Relaxed point defects in W2Se4AsGe (P-6)

Each is one defect in a periodic cell, named by the atoms that it adds and removes. Nearby atoms may have rearranged, and its site needn't be the most stable one. Unless it was free, the lattice is the bulk crystal's, which may come from another functional.

One interstitial Ge atom (As18Ge19Se72W36, charge +1, atomic moments summing to 0.6 μB), loosely relaxed in r2SCAN+rVV10:
145
Lattice="9.8692 5.698 0 0 11.3959 0 0 0 28.2641" pbc="T T T"
Se 3.051 1.865 1.629
Se 1.406 4.715 1.629
Se 4.695 4.715 1.629
Se 7.986 4.714 1.629
Se 3.051 7.563 1.629
Se 6.34 7.563 1.629
Se 9.631 7.563 1.629
Se 1.406 10.413 1.629
Se 4.696 10.412 1.629
Se 7.985 10.412 1.629
Se 6.341 13.261 1.63
Se 9.631 13.261 1.629
Se 1.361 0.969 4.834
Se 2.993 3.817 4.825
Se 6.29 3.824 4.83
Se 1.361 6.661 4.834
Se 4.644 6.67 4.828
Se 7.943 6.672 4.822
Se 3.002 9.511 4.833
Se 6.29 9.506 4.829
Se 9.581 9.512 4.829
Se 4.643 12.356 4.831
Se 7.945 12.36 4.82
Se 9.597 15.211 4.82
W 3 1.929 6.501
W 1.352 4.762 6.506
W 4.619 4.777 6.494
W 7.965 4.776 6.481
W 3.002 7.616 6.505
W 6.294 7.609 6.502
W 9.581 7.616 6.501
W 1.36 10.466 6.504
W 4.648 10.451 6.501
W 7.932 10.459 6.492
W 6.297 13.305 6.48
W 9.586 13.319 6.496
Se 6.297 3.845 8.111
Se 1.361 0.975 8.169
Se 2.995 3.82 8.183
Se 1.357 6.662 8.17
Se 4.648 6.672 8.171
Se 7.945 6.661 8.166
Se 2.998 9.513 8.172
Se 6.295 9.506 8.174
Se 9.571 9.513 8.168
Se 4.646 12.357 8.157
Se 7.949 12.362 8.153
Se 9.588 15.215 8.175
Ge 6.208 13.662 10.284
As 0.713 3.855 11.843
As 3.986 5.781 11.837
As 0.719 7.657 11.833
As 7.288 7.662 11.836
As 0.712 11.457 11.836
As 4.001 9.569 11.852
As 7.247 11.541 11.985
As 4.081 13.369 12.014
As 7.246 15.215 12.108
Ge 2.895 3.914 12.98
Ge 6.14 5.838 13.01
Ge 2.908 7.689 12.974
Ge 9.48 7.654 12.976
Ge 6.178 9.541 12.989
Ge 2.876 11.424 13.017
Ge 9.517 11.472 12.982
Ge 9.562 15.257 12.988
Ge 6.188 13.338 13.318
Ge 2.915 3.868 15.433
Ge 2.908 7.668 15.447
Ge 9.485 7.66 15.442
Ge 6.188 9.544 15.446
Ge 9.496 15.255 15.447
Ge 6.188 5.769 15.481
Ge 2.888 11.426 15.492
Ge 9.501 11.47 15.451
Ge 6.189 13.341 15.747
As 0.729 3.859 16.544
As 3.983 5.76 16.571
As 0.719 7.669 16.577
As 7.293 7.664 16.575
As 4.018 9.535 16.598
As 7.343 11.365 16.637
As 0.681 11.45 16.581
As 3.901 13.364 16.644
As 7.341 15.312 16.63
Se 1.456 0.902 20.016
Se 3.091 3.746 20.009
Se 6.369 3.74 20.023
Se 1.453 6.584 20.015
Se 4.746 6.6 20.018
Se 8.032 6.583 20.014
Se 3.081 9.439 20.022
Se 6.381 9.441 20.008
Se 9.661 9.439 20.018
Se 4.744 12.28 20.015
Se 8.035 12.3 20.018
Se 9.672 15.139 20.008
W 3.098 1.846 21.679
W 1.444 4.689 21.68
W 4.73 4.698 21.683
W 8.024 4.688 21.68
W 3.092 7.54 21.683
W 6.388 7.543 21.681
W 9.672 7.54 21.681
W 1.441 10.396 21.682
W 4.735 10.385 21.681
W 8.021 10.395 21.679
W 6.382 13.238 21.684
W 9.678 13.243 21.681
Se 1.451 0.899 23.348
Se 3.09 3.743 23.349
Se 6.377 3.743 23.349
Se 1.449 6.588 23.35
Se 8.029 6.588 23.348
Se 3.087 9.441 23.349
Se 6.382 9.441 23.349
Se 9.666 9.441 23.347
Se 4.738 12.286 23.349
Se 8.031 12.292 23.349
Se 9.67 15.14 23.35
Se 4.741 6.596 23.35
Se 3.053 1.864 26.56
Se 1.407 4.713 26.56
Se 4.697 4.713 26.56
Se 7.987 4.713 26.56
Se 3.053 7.562 26.56
Se 6.342 7.562 26.56
Se 9.632 7.562 26.56
Se 1.407 10.411 26.56
Se 4.697 10.411 26.56
Se 7.987 10.411 26.56
Se 6.342 13.26 26.56
Se 9.632 13.26 26.56
W 1.408 0.915 28.227
W 3.053 3.764 28.227
W 6.342 3.764 28.228
W 1.408 6.613 28.227
W 4.698 6.613 28.227
W 7.988 6.613 28.227
W 3.053 9.462 28.227
W 6.343 9.462 28.227
W 9.632 9.462 28.227
W 4.698 12.311 28.227
W 7.987 12.311 28.227
W 9.632 15.16 28.227

One interstitial Ge atom (As18Ge19Se72W36, charge -1, atomic moments summing to 0.7 μB), loosely relaxed in r2SCAN+rVV10:
145
Lattice="9.8692 5.698 0 0 11.3959 0 0 0 28.2641" pbc="T T T"
Se 0.047 1.873 1.594
Se 1.692 4.722 1.596
Se 4.981 4.722 1.597
Se 0.047 7.571 1.594
Se 3.337 7.571 1.594
Se 6.628 7.571 1.594
Se 1.693 10.419 1.594
Se 4.981 10.418 1.593
Se 8.271 10.42 1.594
Se 3.337 13.269 1.596
Se 6.627 13.268 1.593
Se 8.273 16.119 1.594
Se 0.072 3.755 4.728
Se 1.742 6.645 4.735
Se 5.032 6.643 4.727
Se 0.108 9.463 4.749
Se 6.679 9.467 4.748
Se 1.723 12.3 4.731
Se 5.062 12.292 4.713
Se 6.719 15.148 4.703
Se 3.38 3.767 4.774
Se 8.323 6.62 4.756
Se 3.389 9.468 4.762
Se 8.333 12.31 4.76
W 0.1 1.88 6.416
W 5.107 4.725 6.362
W 1.675 4.752 6.397
W 0.11 7.575 6.423
W 3.385 7.562 6.419
W 6.671 7.574 6.414
W 1.737 10.42 6.421
W 5.047 10.42 6.415
W 8.32 10.402 6.42
W 3.412 13.197 6.372
W 6.675 13.271 6.403
W 8.331 16.103 6.406
Ge 3.367 3.773 7.932
Se 0.101 3.768 8.094
Se 1.745 6.612 8.099
Se 5.041 6.592 8.071
Se 8.324 6.615 8.077
Se 0.1 9.47 8.096
Se 3.396 9.466 8.08
Se 6.677 9.463 8.096
Se 1.762 12.331 8.08
Se 5.036 12.322 8.08
Se 8.32 12.318 8.079
Se 6.685 15.165 8.066
Se 3.986 3.735 10.116
As 3.101 1.946 11.93
As 6.494 3.865 11.95
As 3.071 5.845 11.919
As 6.425 7.667 11.894
As 9.69 9.558 11.936
As 6.432 11.456 11.893
As 9.725 5.727 11.964
As 3.093 9.557 12.001
As 9.743 13.393 11.977
Ge 2.027 3.895 13.014
Ge 5.309 5.779 12.991
Ge 8.611 7.641 13.037
Ge 5.329 9.566 13.024
Ge 8.62 11.487 13.034
Ge 5.335 13.358 12.999
Ge 2.009 11.434 13.141
Ge 8.642 15.266 13.137
Ge 2.033 7.69 13.183
Ge 2.041 3.877 15.473
Ge 5.306 5.785 15.452
Ge 8.613 7.65 15.497
Ge 5.337 9.57 15.485
Ge 8.613 11.479 15.492
Ge 5.313 13.352 15.46
Ge 2.018 7.688 15.621
Ge 2.014 11.451 15.591
Ge 8.626 15.261 15.588
As 3.136 1.985 16.617
As 6.37 3.873 16.573
As 3.148 5.743 16.64
As 6.414 7.657 16.605
As 9.709 9.563 16.569
As 6.42 11.468 16.605
As 9.685 5.784 16.706
As 3.18 9.575 16.672
As 9.681 13.339 16.712
Se 3.285 3.784 20.04
Se 1.636 6.635 20.042
Se 4.927 6.633 20.04
Se 8.212 6.637 20.044
Se 6.573 9.482 20.04
Se 1.639 12.33 20.041
Se 4.924 12.332 20.042
Se 8.216 12.328 20.042
Se 9.865 15.181 20.042
Se 3.285 9.479 20.071
Se 9.865 9.481 20.061
Se 6.577 15.179 20.06
W 1.641 4.735 21.713
W 4.926 4.735 21.712
W 3.282 7.577 21.717
W 6.568 7.585 21.711
W 9.862 7.58 21.713
W 1.636 10.434 21.717
W 4.931 10.434 21.716
W 8.215 10.432 21.714
W 3.281 13.282 21.71
W 6.572 13.278 21.713
W 9.859 13.281 21.709
W 8.22 16.132 21.713
Se 3.285 3.784 23.378
Se 1.635 6.633 23.379
Se 4.93 6.631 23.381
Se 8.216 6.634 23.378
Se 3.285 9.481 23.383
Se 6.574 9.481 23.381
Se 9.864 9.481 23.379
Se 1.639 12.332 23.38
Se 4.927 12.333 23.379
Se 8.218 12.33 23.379
Se 6.574 15.18 23.379
Se 9.862 15.179 23.38
Se 0.046 1.874 26.527
Se 1.691 4.722 26.528
Se 4.98 4.722 26.528
Se 0.046 7.571 26.527
Se 3.335 7.57 26.527
Se 6.624 7.571 26.527
Se 1.69 10.421 26.527
Se 4.98 10.42 26.527
Se 8.27 10.42 26.527
Se 3.335 13.27 26.528
Se 6.625 13.269 26.527
Se 8.27 16.118 26.527
W 0.048 3.772 28.192
W 3.337 3.772 28.194
W 1.692 6.621 28.192
W 4.982 6.621 28.193
W 8.272 6.621 28.191
W 0.048 9.47 28.191
W 3.337 9.469 28.19
W 6.627 9.47 28.191
W 1.693 12.319 28.192
W 4.982 12.319 28.192
W 8.272 12.319 28.191
W 6.627 15.168 28.193

One interstitial W atom (As18Ge18Se72W37, charge +2), loosely relaxed in r2SCAN+rVV10:
145
Lattice="9.8692 5.698 0 0 11.3959 0 0 0 28.2641" pbc="T T T"
W 1.357 0.961 0.045
W 3.002 3.81 0.045
W 6.291 3.81 0.043
W 1.357 6.659 0.045
W 4.647 6.659 0.045
W 7.937 6.659 0.045
W 3.002 9.508 0.045
W 6.291 9.508 0.045
W 9.581 9.508 0.045
W 4.647 12.357 0.044
W 7.936 12.357 0.043
W 9.581 15.206 0.045
Se 3.001 1.91 1.713
Se 1.355 4.76 1.713
Se 4.645 4.759 1.713
Se 7.933 4.759 1.713
Se 3 7.609 1.713
Se 6.29 7.609 1.713
Se 9.579 7.609 1.714
Se 1.354 10.458 1.713
Se 4.645 10.458 1.713
Se 7.934 10.459 1.713
Se 6.29 13.307 1.712
Se 9.578 13.307 1.713
Se 1.33 0.965 5.041
Se 2.953 3.79 5.032
Se 1.307 6.644 5.03
Se 4.611 6.648 5.031
Se 7.897 6.624 5.043
Se 2.954 9.506 5.033
Se 6.257 9.498 5.039
Se 9.511 9.509 5.043
Se 9.531 15.204 5.037
Se 6.234 3.778 5.089
Se 4.629 12.345 5.087
Se 7.879 12.369 5.085
W 2.974 1.925 6.73
W 1.307 4.741 6.709
W 7.902 4.723 6.736
W 4.558 4.752 6.719
W 2.956 7.598 6.692
W 6.257 7.596 6.71
W 9.536 7.6 6.702
W 4.616 10.413 6.723
W 1.305 10.457 6.71
W 7.862 10.456 6.736
W 9.556 13.326 6.72
W 6.248 13.296 6.781
Se 1.315 0.97 8.368
Se 2.934 3.809 8.405
Se 6.186 3.85 8.436
Se 1.336 6.635 8.363
Se 7.908 6.638 8.369
Se 4.602 6.674 8.365
Se 2.932 9.484 8.365
Se 6.248 9.473 8.406
Se 9.522 9.491 8.368
Se 4.586 12.276 8.436
Se 7.963 12.372 8.439
Se 9.556 15.206 8.407
W 6.244 13.308 10.126
As 4.004 5.726 11.637
As 0.789 7.625 11.623
As 4.072 9.472 11.619
As 0.752 11.421 11.646
As 0.752 3.784 11.656
As 7.359 7.595 11.655
As 4.225 13.401 11.737
As 7.346 15.016 11.717
As 7.199 11.502 11.753
Ge 6.222 5.667 12.691
Ge 2.999 11.412 12.676
Ge 9.519 11.441 12.703
Ge 2.938 3.87 12.785
Ge 2.958 7.625 12.788
Ge 9.533 7.602 12.809
Ge 6.213 9.462 12.784
Ge 9.598 15.193 12.772
Ge 6.264 13.311 13.126
Ge 2.959 3.817 15.242
Ge 6.253 5.671 15.19
Ge 2.954 7.613 15.246
Ge 6.243 9.491 15.24
Ge 2.974 11.426 15.17
Ge 9.509 11.408 15.196
Ge 9.539 15.192 15.234
Ge 9.53 7.597 15.265
Ge 6.245 13.294 15.598
As 0.755 3.828 16.33
As 4.069 5.706 16.337
As 0.748 7.583 16.339
As 7.313 7.571 16.335
As 4.042 9.531 16.331
As 0.798 11.381 16.322
As 7.392 11.304 16.445
As 3.948 13.306 16.436
As 7.391 15.272 16.445
Se 1.496 0.938 19.939
Se 3.136 3.782 19.935
Se 6.418 3.782 19.947
Se 1.496 6.626 19.941
Se 4.786 6.636 19.94
Se 8.076 6.625 19.939
Se 3.13 9.479 19.944
Se 6.426 9.479 19.935
Se 9.709 9.479 19.943
Se 4.786 12.322 19.941
Se 8.077 12.335 19.942
Se 9.716 15.178 19.935
W 3.138 1.884 21.606
W 1.488 4.729 21.607
W 4.775 4.735 21.608
W 8.069 4.729 21.607
W 3.136 7.58 21.609
W 6.429 7.581 21.606
W 9.715 7.58 21.608
W 1.487 10.433 21.607
W 4.779 10.426 21.608
W 8.066 10.432 21.606
W 6.425 13.278 21.61
W 9.719 13.281 21.607
Se 1.493 0.935 23.278
Se 3.134 3.781 23.278
Se 6.422 3.783 23.278
Se 1.492 6.628 23.278
Se 4.783 6.634 23.278
Se 8.071 6.628 23.278
Se 3.132 9.48 23.278
Se 6.425 9.479 23.278
Se 9.712 9.48 23.277
Se 4.781 12.326 23.278
Se 8.073 12.331 23.278
Se 9.715 15.178 23.278
Se 3.001 1.911 26.638
Se 1.357 4.76 26.639
Se 4.646 4.761 26.638
Se 7.936 4.76 26.638
Se 3.001 7.609 26.639
Se 6.291 7.609 26.639
Se 9.581 7.609 26.639
Se 1.356 10.458 26.639
Se 4.646 10.458 26.638
Se 7.936 10.458 26.638
Se 6.291 13.307 26.637
Se 9.581 13.307 26.638

One interstitial W atom (As18Ge18Se72W37, charge -2), loosely relaxed in r2SCAN+rVV10:
145
Lattice="9.8692 5.698 0 0 11.3959 0 0 0 28.2641" pbc="T T T"
Se 3.281 1.928 1.66
Se 1.635 4.778 1.659
Se 4.926 4.777 1.659
Se 8.215 4.777 1.659
Se 3.28 7.627 1.66
Se 6.57 7.627 1.66
Se 9.86 7.627 1.66
Se 1.636 10.475 1.659
Se 4.926 10.476 1.66
Se 8.215 10.475 1.66
Se 6.57 13.324 1.66
Se 9.86 13.324 1.66
Se 1.59 1.03 4.861
Se 3.238 3.885 4.86
Se 6.533 3.877 4.874
Se 1.598 6.73 4.873
Se 4.884 6.719 4.861
Se 8.177 6.72 4.866
Se 3.243 9.578 4.866
Se 6.535 9.576 4.866
Se 9.82 9.579 4.871
Se 4.887 12.43 4.858
Se 8.177 12.425 4.872
Se 9.821 15.274 4.867
W 3.234 1.988 6.52
W 1.598 4.829 6.537
W 4.879 4.826 6.535
W 8.18 4.828 6.541
W 3.251 7.675 6.535
W 6.524 7.665 6.522
W 9.816 7.677 6.534
W 1.591 10.53 6.531
W 4.889 10.537 6.527
W 8.175 10.529 6.541
W 6.528 13.373 6.536
W 9.823 13.382 6.536
Se 1.595 1.034 8.202
Se 3.24 3.874 8.209
Se 6.529 3.879 8.206
Se 1.603 6.732 8.212
Se 4.889 6.724 8.213
Se 8.172 6.729 8.209
Se 3.245 9.587 8.191
Se 6.525 9.569 8.196
Se 9.822 9.575 8.207
Se 4.872 12.433 8.196
Se 8.181 12.432 8.211
Se 9.826 15.276 8.216
As 6.632 11.011 10.773
As 3.334 2.092 11.277
As 3.359 9.132 11.516
W 4.525 11.425 11.749
As 3.298 5.618 11.896
As 6.554 7.465 11.906
As 0.181 11.42 11.898
As 0.086 7.588 11.956
As 9.601 9.661 11.963
As 6.763 14.993 11.957
Ge 2.106 3.66 12.801
Ge 5.505 5.493 12.992
Ge 8.768 7.58 12.974
Ge 5.454 9.427 12.994
Ge 2.375 11.344 13.033
Ge 8.942 15.235 13.025
Ge 2.269 7.529 13.073
Ge 8.553 11.647 13.13
Ge 6.19 12.794 13.057
Ge 2.307 3.61 15.305
Ge 8.828 7.491 15.445
Ge 5.56 5.539 15.457
Ge 2.284 7.454 15.545
Ge 5.565 9.34 15.472
Ge 2.243 11.231 15.498
Ge 8.886 11.314 15.548
Ge 5.676 13.097 15.456
Ge 8.901 15.116 15.496
As 0.147 3.652 16.515
As 3.422 13.149 16.491
As 3.359 5.48 16.555
As 6.642 7.437 16.595
As 3.389 9.351 16.619
As 0.055 11.327 16.644
As 6.699 15.051 16.567
As 0.091 7.528 16.683
As 6.684 11.199 16.675
Se 1.624 0.963 20.02
Se 3.266 3.804 20.02
Se 6.552 3.813 20.041
Se 1.624 6.658 20.021
Se 4.911 6.658 20.02
Se 8.201 6.659 20.02
Se 3.263 9.511 20.047
Se 6.554 9.5 20.023
Se 9.842 9.51 20.035
Se 4.911 12.357 20.021
Se 8.202 12.358 20.019
Se 9.845 15.204 20.02
W 3.266 1.91 21.696
W 1.622 4.759 21.694
W 4.904 4.761 21.698
W 8.201 4.761 21.696
W 3.266 7.607 21.698
W 6.555 7.606 21.696
W 9.845 7.608 21.694
W 1.615 10.462 21.699
W 4.913 10.459 21.698
W 8.195 10.459 21.695
W 6.556 13.306 21.695
W 9.845 13.307 21.692
Se 1.62 0.963 23.364
Se 3.264 3.809 23.364
Se 6.555 3.811 23.364
Se 1.62 6.658 23.362
Se 4.911 6.659 23.365
Se 8.202 6.659 23.363
Se 3.265 9.51 23.366
Se 6.556 9.505 23.364
Se 9.844 9.509 23.362
Se 4.913 12.357 23.364
Se 8.201 12.358 23.362
Se 9.844 15.204 23.363
Se 3.281 1.927 26.587
Se 1.636 4.776 26.587
Se 4.926 4.777 26.587
Se 8.215 4.777 26.587
Se 3.281 7.626 26.587
Se 6.571 7.626 26.587
Se 9.861 7.625 26.587
Se 1.636 10.474 26.587
Se 4.926 10.475 26.586
Se 8.215 10.474 26.586
Se 6.571 13.323 26.586
Se 9.86 13.323 26.587
W 1.637 0.978 28.255
W 3.282 3.827 28.255
W 6.571 3.827 28.254
W 1.637 6.676 28.255
W 4.927 6.676 28.255
W 8.217 6.676 28.255
W 3.283 9.525 28.254
W 6.571 9.525 28.255
W 9.861 9.525 28.254
W 4.927 12.374 28.255
W 8.216 12.374 28.255
W 9.861 15.223 28.255

One interstitial W atom (As18Ge18Se72W37, charge +1, atomic moments summing to 0.9 μB), relaxed in r2SCAN+rVV10:
145
Lattice="9.8692 5.698 0 0 11.3959 0 0 0 28.2641" pbc="T T T"
W 1.372 0.956 0.043
W 3.018 3.804 0.042
W 6.307 3.804 0.041
W 1.372 6.653 0.042
W 4.662 6.653 0.043
W 7.952 6.653 0.043
W 3.017 9.502 0.043
W 6.307 9.503 0.042
W 9.596 9.502 0.042
W 4.663 12.351 0.041
W 7.952 12.352 0.041
W 9.596 15.2 0.042
Se 3.017 1.905 1.711
Se 1.37 4.754 1.71
Se 4.661 4.754 1.711
Se 7.949 4.754 1.71
Se 3.015 7.603 1.711
Se 6.305 7.603 1.71
Se 9.595 7.603 1.711
Se 1.37 10.452 1.71
Se 4.66 10.453 1.711
Se 7.949 10.454 1.71
Se 6.305 13.301 1.709
Se 9.594 13.301 1.71
Se 1.334 0.966 5.009
Se 2.956 3.795 4.999
Se 1.312 6.646 5
Se 7.9 6.627 5.011
Se 4.616 6.65 5
Se 2.958 9.509 5.002
Se 6.259 9.497 5.006
Se 9.516 9.511 5.011
Se 9.539 15.205 5.003
Se 6.239 3.778 5.056
Se 4.635 12.348 5.054
Se 7.882 12.371 5.053
W 2.978 1.931 6.693
W 1.31 4.744 6.677
W 7.909 4.721 6.699
W 4.564 4.753 6.683
W 2.961 7.601 6.659
W 6.261 7.598 6.678
W 9.54 7.602 6.668
W 4.62 10.417 6.688
W 1.309 10.459 6.678
W 7.863 10.456 6.7
W 6.252 13.298 6.744
W 9.559 13.328 6.684
Se 1.32 0.974 8.334
Se 1.338 6.638 8.329
Se 7.914 6.636 8.335
Se 4.606 6.674 8.331
Se 2.937 9.487 8.333
Se 9.522 9.493 8.336
Se 2.943 3.81 8.372
Se 6.197 3.856 8.414
Se 6.251 9.48 8.373
Se 4.582 12.283 8.409
Se 7.971 12.365 8.415
Se 9.557 15.205 8.373
W 6.249 13.311 10.093
As 0.788 7.625 11.642
As 4.079 9.474 11.639
As 0.764 3.796 11.668
As 4.011 5.719 11.656
As 7.342 7.592 11.667
As 0.769 11.408 11.662
As 7.189 11.553 11.796
As 4.279 13.372 11.786
As 7.303 14.973 11.767
Ge 6.228 5.651 12.712
Ge 3.011 11.413 12.703
Ge 9.516 11.442 12.719
Ge 2.96 3.844 12.793
Ge 2.962 7.622 12.796
Ge 9.534 7.602 12.791
Ge 6.229 9.481 12.791
Ge 9.571 15.193 12.775
Ge 6.261 13.303 13.232
Ge 2.969 3.807 15.25
Ge 6.26 5.674 15.208
Ge 9.534 7.6 15.248
Ge 6.246 9.504 15.246
Ge 2.977 11.436 15.196
Ge 9.506 11.413 15.21
Ge 9.535 15.198 15.238
Ge 2.956 7.611 15.252
Ge 6.25 13.297 15.664
As 0.759 3.825 16.327
As 4.069 5.703 16.345
As 0.75 7.592 16.346
As 7.323 7.584 16.334
As 4.045 9.528 16.339
As 0.79 11.387 16.326
As 7.406 11.288 16.494
As 3.934 13.311 16.494
As 7.409 15.293 16.49
Se 9.694 15.181 19.95
Se 1.474 0.943 19.955
Se 3.113 3.787 19.951
Se 6.391 3.784 19.963
Se 1.474 6.628 19.956
Se 4.764 6.641 19.957
Se 8.054 6.627 19.955
Se 3.105 9.483 19.958
Se 6.402 9.481 19.951
Se 9.685 9.483 19.956
Se 4.766 12.324 19.958
Se 8.054 12.342 19.959
W 3.116 1.887 21.622
W 1.465 4.732 21.623
W 4.752 4.74 21.625
W 8.046 4.732 21.622
W 3.113 7.584 21.625
W 6.407 7.584 21.623
W 9.692 7.584 21.623
W 1.464 10.437 21.622
W 4.756 10.428 21.624
W 8.043 10.436 21.622
W 6.402 13.281 21.628
W 9.697 13.284 21.624
Se 1.47 0.94 23.292
Se 3.111 3.785 23.293
Se 6.399 3.787 23.294
Se 1.47 6.631 23.294
Se 4.76 6.638 23.294
Se 8.05 6.631 23.293
Se 3.108 9.484 23.293
Se 6.403 9.483 23.293
Se 9.688 9.484 23.292
Se 4.758 12.329 23.294
Se 8.051 12.334 23.294
Se 9.692 15.182 23.293
Se 3.017 1.905 26.636
Se 1.372 4.754 26.637
Se 4.661 4.755 26.636
Se 7.952 4.755 26.636
Se 3.017 7.603 26.637
Se 6.307 7.603 26.637
Se 9.597 7.603 26.637
Se 1.372 10.453 26.637
Se 4.662 10.452 26.636
Se 7.952 10.452 26.636
Se 6.307 13.301 26.635
Se 9.597 13.302 26.636

One interstitial W atom (As18Ge18Se72W37, charge -1, atomic moments summing to 0.6 μB), loosely relaxed in r2SCAN+rVV10:
145
Lattice="9.8692 5.698 0 0 11.3959 0 0 0 28.2641" pbc="T T T"
Se 3.267 1.937 1.649
Se 1.622 4.786 1.649
Se 4.912 4.785 1.648
Se 8.202 4.785 1.649
Se 3.267 7.635 1.649
Se 6.557 7.635 1.649
Se 9.847 7.635 1.649
Se 1.623 10.483 1.649
Se 4.912 10.483 1.649
Se 8.202 10.483 1.649
Se 6.557 13.333 1.649
Se 9.847 13.332 1.649
Se 1.568 1.036 4.846
Se 3.216 3.891 4.846
Se 4.86 6.725 4.843
Se 8.16 6.726 4.847
Se 3.218 9.583 4.848
Se 6.513 9.58 4.848
Se 4.865 12.438 4.838
Se 8.16 12.431 4.85
Se 9.801 15.28 4.85
Se 6.511 3.888 4.852
Se 1.579 6.733 4.855
Se 9.799 9.584 4.855
W 3.211 1.994 6.502
W 1.575 4.836 6.523
W 4.859 4.833 6.518
W 8.158 4.833 6.522
W 3.227 7.682 6.519
W 6.504 7.664 6.501
W 9.794 7.684 6.519
W 1.57 10.536 6.516
W 4.862 10.542 6.505
W 8.154 10.536 6.521
W 6.511 13.383 6.511
W 9.805 13.387 6.516
Se 1.575 1.04 8.185
Se 3.219 3.879 8.19
Se 6.509 3.884 8.185
Se 1.581 6.738 8.194
Se 4.867 6.73 8.193
Se 8.15 6.733 8.189
Se 3.223 9.593 8.175
Se 6.498 9.566 8.159
Se 9.797 9.583 8.19
Se 4.855 12.446 8.164
Se 8.162 12.443 8.184
Se 9.804 15.28 8.195
As 6.536 11.02 10.659
As 3.344 1.996 11.464
As 3.372 9.136 11.605
As 0.066 11.412 11.809
As 3.349 5.568 11.908
As 6.538 7.432 11.938
W 4.639 11.354 11.919
As 0.159 7.549 11.967
As 9.598 9.651 11.96
As 6.796 14.93 11.981
Ge 2.101 3.671 12.857
Ge 2.249 11.317 12.862
Ge 5.544 5.431 13.039
Ge 8.756 7.575 12.986
Ge 8.975 15.195 13.015
Ge 2.326 7.464 13.108
Ge 5.519 9.359 13.122
Ge 6.357 12.736 13.117
Ge 8.683 11.628 13.22
Ge 2.343 3.627 15.337
Ge 2.323 11.267 15.363
Ge 5.609 5.502 15.504
Ge 8.865 7.476 15.454
Ge 5.764 13.079 15.481
Ge 8.956 15.103 15.487
Ge 2.336 7.452 15.571
Ge 5.64 9.302 15.578
Ge 8.957 11.294 15.626
As 3.485 13.137 16.437
As 0.199 3.611 16.558
As 3.403 5.483 16.595
As 3.398 9.409 16.574
As 0.162 11.313 16.576
As 6.777 15.029 16.603
As 6.709 7.377 16.656
As 0.15 7.537 16.709
As 6.745 11.19 16.733
Se 1.617 0.974 20.026
Se 3.258 3.813 20.029
Se 1.618 6.667 20.03
Se 4.904 6.669 20.028
Se 8.198 6.667 20.03
Se 3.257 9.519 20.049
Se 6.548 9.509 20.031
Se 9.834 9.521 20.046
Se 4.904 12.367 20.027
Se 8.194 12.37 20.027
Se 9.837 15.216 20.027
Se 6.543 3.825 20.051
W 3.258 1.919 21.701
W 1.615 4.769 21.701
W 4.896 4.772 21.705
W 8.194 4.77 21.703
W 3.259 7.617 21.703
W 6.549 7.614 21.701
W 9.839 7.618 21.701
W 1.608 10.472 21.701
W 4.905 10.468 21.701
W 8.187 10.47 21.701
W 6.547 13.316 21.701
W 9.838 13.317 21.697
Se 1.614 0.972 23.369
Se 3.256 3.818 23.37
Se 6.546 3.82 23.369
Se 1.613 6.669 23.366
Se 4.904 6.67 23.37
Se 8.196 6.669 23.369
Se 3.257 9.52 23.368
Se 6.548 9.515 23.368
Se 9.835 9.52 23.367
Se 4.905 12.366 23.368
Se 8.194 12.369 23.366
Se 9.838 15.214 23.367
Se 3.268 1.936 26.578
Se 1.623 4.785 26.578
Se 4.913 4.785 26.578
Se 8.203 4.785 26.578
Se 3.268 7.634 26.578
Se 6.558 7.634 26.578
Se 9.848 7.634 26.578
Se 1.623 10.483 26.578
Se 4.913 10.483 26.578
Se 8.202 10.483 26.578
Se 6.558 13.331 26.578
Se 9.848 13.332 26.578
W 1.624 0.986 28.245
W 3.269 3.835 28.245
W 6.559 3.835 28.245
W 1.624 6.684 28.245
W 4.914 6.684 28.245
W 8.203 6.684 28.246
W 3.269 9.533 28.245
W 6.559 9.533 28.246
W 9.848 9.533 28.245
W 4.914 12.382 28.246
W 8.204 12.382 28.246
W 9.848 15.231 28.245
